Relaxed crystal structures

ZrPtGa (P-62c), relaxed in r2SCAN:
{"group": "P-62c", "cell": {"a": 7.151, "c": 7.133}, "sites": [["Zr", "6h", 0.0212, 0.4083, 0.25], ["Pt", "2b", 0, 0, 0.25], ["Pt", "4f", "1/3", "2/3", 0.5307], ["Ga", "6g", 0.7336, 0, 0]]}

CaPtGa (Pnma), relaxed in r2SCAN:
{"group": "Pnma", "cell": {"a": 7.1, "b": 4.418, "c": 7.568}, "sites": [["Ca", "4c", 0.0137, 0.25, 0.187], ["Pt", "4c", 0.294, 0.25, 0.894], ["Ga", "4c", 0.1624, 0.25, 0.5752]]}

YPtGa (Pnma), relaxed in r2SCAN:
{"group": "Pnma", "cell": {"a": 6.942, "b": 4.42, "c": 7.606}, "sites": [["Y", "4c", 0.0124, 0.25, 0.2009], ["Pt", "4c", 0.2813, 0.25, 0.9055], ["Ga", "4c", 0.1766, 0.25, 0.578]]}

Y3Pt2Ga9 (Immm), relaxed in r2SCAN:
{"group": "Immm", "cell": {"a": 4.184, "b": 9.993, "c": 12.251}, "sites": [["Y", "2a", 0, 0, 0], ["Y", "4i", 0, 0, 0.3233], ["Pt", "4h", 0, 0.2288, 0.5], ["Ga", "2d", 0.5, 0, 0.5], ["Ga", "8l", 0, 0.2793, 0.1292], ["Ga", "8l", 0, 0.3749, 0.3311]]}

Zr5GaSn3 (P63/mcm), relaxed in r2SCAN:
{"group": "P6_3/mcm", "cell": {"a": 8.696, "c": 5.897}, "sites": [["Zr", "4d", "1/3", "2/3", 0], ["Zr", "6g", 0.2645, 0, 0.25], ["Ga", "2b", 0, 0, 0], ["Sn", "6g", 0.6112, 0, 0.25]]}

Zr5Ga3 (P63/mcm), relaxed in r2SCAN:
{"group": "P6_3/mcm", "cell": {"a": 8.092, "c": 5.771}, "sites": [["Zr", "4d", "1/3", "2/3", 0], ["Zr", "6g", 0.2431, 0, 0.25], ["Ga", "6g", 0.6079, 0, 0.25]]}

ZrRhGa (P-62m), relaxed in r2SCAN:
{"group": "P-62m", "cell": {"a": 7.172, "c": 3.422}, "sites": [["Zr", "3f", 0.3993, 0, 0], ["Rh", "1a", 0, 0, 0], ["Rh", "2d", "1/3", "2/3", 0.5], ["Ga", "3g", 0.7329, 0, 0.5]]}
